Relaxed surfaces of Cd2GeO4 (Fd-3m)

Miller indices refer to the conventional cell with roughly a = 8.9 Å. A slab's termination, or an adsorbate's site, needn't be the most stable one. Unless it was free, the lattice is the bulk crystal's, which may come from another functional.

A (110) slab (16 Cd, 8 Ge and 32 O atoms), relaxed in r2SCAN:
56
Lattice="6.2812 0 0 0 8.883 0 0 0 26.9424" pbc="T T F"
O 4.135 3.495 7.172
O 0.958 4.684 7.229
Cd 1.946 2.84 7.384
Cd 4.8 5.411 7.879
O 6.275 1.888 8.437
O 2.948 6.588 8.367
Ge 1.472 5.646 8.587
O 3.206 1.591 8.738
Ge 4.667 2.654 8.659
O 0.055 6.714 8.677
Cd 0.049 8.729 9.184
Cd 3.396 8.194 9.717
O 4.774 4.007 9.82
O 1.638 4.573 10.016
Cd 1.657 2.273 10.388
O 4.866 0.527 10.634
O 1.597 0.108 10.672
Cd 3.245 4.749 11.636
Cd 6.277 4.749 11.632
O 0.129 6.959 11.841
O 3.026 7.019 11.764
O 3.292 2.47 11.976
O 6.278 2.49 11.983
Ge 4.787 1.5 12.08
Ge 1.539 7.957 12.12
Cd 4.735 7.063 13.259
O 4.742 4.615 13.374
O 1.638 4.896 13.367
O 1.601 0.173 13.5
O 4.778 0.455 13.507
Cd 1.595 2.622 13.615
Ge 4.679 3.515 14.753
Ge 1.646 5.942 14.794
O 0.152 6.911 14.898
O 3.138 6.932 14.891
O 3.27 2.518 15.032
O 6.167 2.578 15.11
Cd 0.104 0.307 15.238
Cd 3.136 0.308 15.242
O 4.738 4.55 16.202
O 1.725 4.969 16.239
Cd 4.798 6.714 16.485
O 4.779 0.131 16.858
O 1.633 8.448 17.054
Cd 0.256 3.752 17.156
Cd 3.19 4.287 17.69
O 0.066 6.032 18.136
O 3.196 2.273 18.197
Ge 1.527 7.096 18.214
Ge 4.613 1.204 18.286
O 3.135 6.329 18.437
O 6.089 2.147 18.507
Cd 1.659 0.97 18.995
Cd 5.086 7.281 19.49
O 4.098 0.243 19.645
O 0.994 7.936 19.701

A (110) slab (16 Cd, 8 Ge and 32 O atoms), relaxed in r2SCAN:
56
Lattice="6.2812 0 0 0 8.883 0 0 0 27.1726" pbc="T T F"
Cd 4.711 7.041 7.256
O 4.711 0.181 7.421
O 4.711 4.979 7.357
Cd 3.242 4.29 8.768
Cd 6.18 4.29 8.768
O 0.147 6.693 8.849
O 2.994 6.693 8.849
Ge 4.711 1.1 8.886
O 3.268 2.124 8.94
O 6.153 2.124 8.94
Ge 1.57 7.413 9.426
Cd 1.57 2.225 10.336
O 1.57 4.566 10.418
Cd 4.711 6.573 10.4
O 1.57 8.793 10.428
O 4.711 8.881 10.36
O 4.711 4.335 10.61
O 0.146 6.572 11.936
O 2.994 6.572 11.936
Ge 4.711 3.304 12.038
Ge 1.57 5.494 11.951
Cd 3.187 0.027 12.063
Cd 6.235 0.027 12.063
O 3.238 2.296 12.053
O 6.183 2.296 12.053
O 1.57 4.481 13.396
O 4.711 4.349 13.494
Cd 1.57 2.19 13.622
Cd 4.711 6.631 13.551
O 1.57 8.79 13.678
O 4.711 0.039 13.776
Cd 0.046 4.469 15.11
Cd 3.094 4.469 15.11
O 0.098 6.737 15.12
O 3.043 6.737 15.12
Ge 1.57 7.746 15.135
Ge 4.711 1.052 15.221
O 3.287 2.131 15.236
O 6.135 2.131 15.236
O 1.57 8.777 16.562
O 4.711 4.352 16.744
O 4.711 0.124 16.755
Cd 1.57 2.131 16.773
O 1.57 4.44 16.812
Cd 4.711 6.667 16.836
Ge 4.711 2.971 17.747
O 0.128 6.565 18.233
O 3.013 6.565 18.233
O 3.288 2.251 18.323
O 6.134 2.251 18.323
Ge 1.57 5.542 18.286
Cd 0.101 8.732 18.404
Cd 3.039 8.732 18.404
O 1.57 0.537 19.816
O 1.57 4.623 19.752
Cd 1.57 2.6 19.917

A (100) slab (24 Cd, 12 Ge and 48 O atoms), relaxed in r2SCAN:
84
Lattice="6.2812 0 0 0 12.5624 0 0 0 27.7045" pbc="T T F"
O 1.898 1.644 7.109
O 4.383 1.644 7.109
O 1.898 7.925 7.109
O 4.383 7.925 7.109
Cd 0 1.646 7.46
Cd 0 7.927 7.46
Ge 3.141 1.645 8.275
Ge 3.141 7.926 8.275
O 3.141 0.106 9.287
O 3.141 3.185 9.287
O 3.141 6.387 9.287
O 3.141 9.466 9.287
Cd 1.5 4.786 9.386
Cd 4.782 4.786 9.386
Cd 1.5 11.067 9.386
Cd 4.782 11.067 9.386
O 0 0.222 9.482
O 0 3.068 9.482
O 0 6.503 9.482
O 0 9.35 9.482
Ge 0 1.645 10.57
Ge 0 7.926 10.57
Cd 3.141 0.055 11.609
O 1.475 1.646 11.56
O 4.806 1.646 11.56
Cd 3.141 3.237 11.61
Cd 3.141 6.336 11.609
O 1.475 7.927 11.56
O 4.806 7.927 11.56
Cd 3.141 9.518 11.61
O 1.441 4.786 11.703
O 4.84 4.786 11.703
O 1.441 11.068 11.703
O 4.84 11.068 11.703
Ge 0 4.786 12.751
Ge 0 11.067 12.751
O 0 3.332 13.78
O 0 6.24 13.78
O 0 9.613 13.78
O 0 12.521 13.78
Cd 1.57 1.645 13.852
Cd 4.711 1.645 13.852
O 3.141 3.332 13.925
O 3.141 6.24 13.924
Cd 1.57 7.926 13.852
Cd 4.711 7.926 13.852
O 3.141 9.613 13.925
O 3.141 12.521 13.924
Ge 3.141 4.786 14.954
Ge 3.141 11.067 14.954
O 1.7 4.786 16.001
O 4.582 4.786 16.001
O 1.7 11.068 16.001
O 4.582 11.068 16.001
Cd 0 0.055 16.096
O 1.666 1.646 16.145
O 4.615 1.646 16.145
Cd 0 3.237 16.095
Cd 0 6.336 16.096
O 1.666 7.927 16.145
O 4.615 7.927 16.145
Cd 0 9.518 16.095
Ge 3.141 1.645 17.134
Ge 3.141 7.926 17.134
O 3.141 0.222 18.222
O 3.141 3.068 18.222
O 3.141 6.503 18.222
O 3.141 9.35 18.222
Cd 1.641 4.786 18.318
Cd 4.64 4.786 18.318
Cd 1.641 11.067 18.318
Cd 4.64 11.067 18.318
O 0 0.106 18.418
O 0 3.185 18.418
O 0 6.387 18.418
O 0 9.466 18.418
Ge 0 1.645 19.43
Ge 0 7.926 19.43
Cd 3.141 1.646 20.244
Cd 3.141 7.927 20.244
O 1.242 1.644 20.596
O 5.039 1.644 20.596
O 1.242 7.925 20.596
O 5.039 7.925 20.596
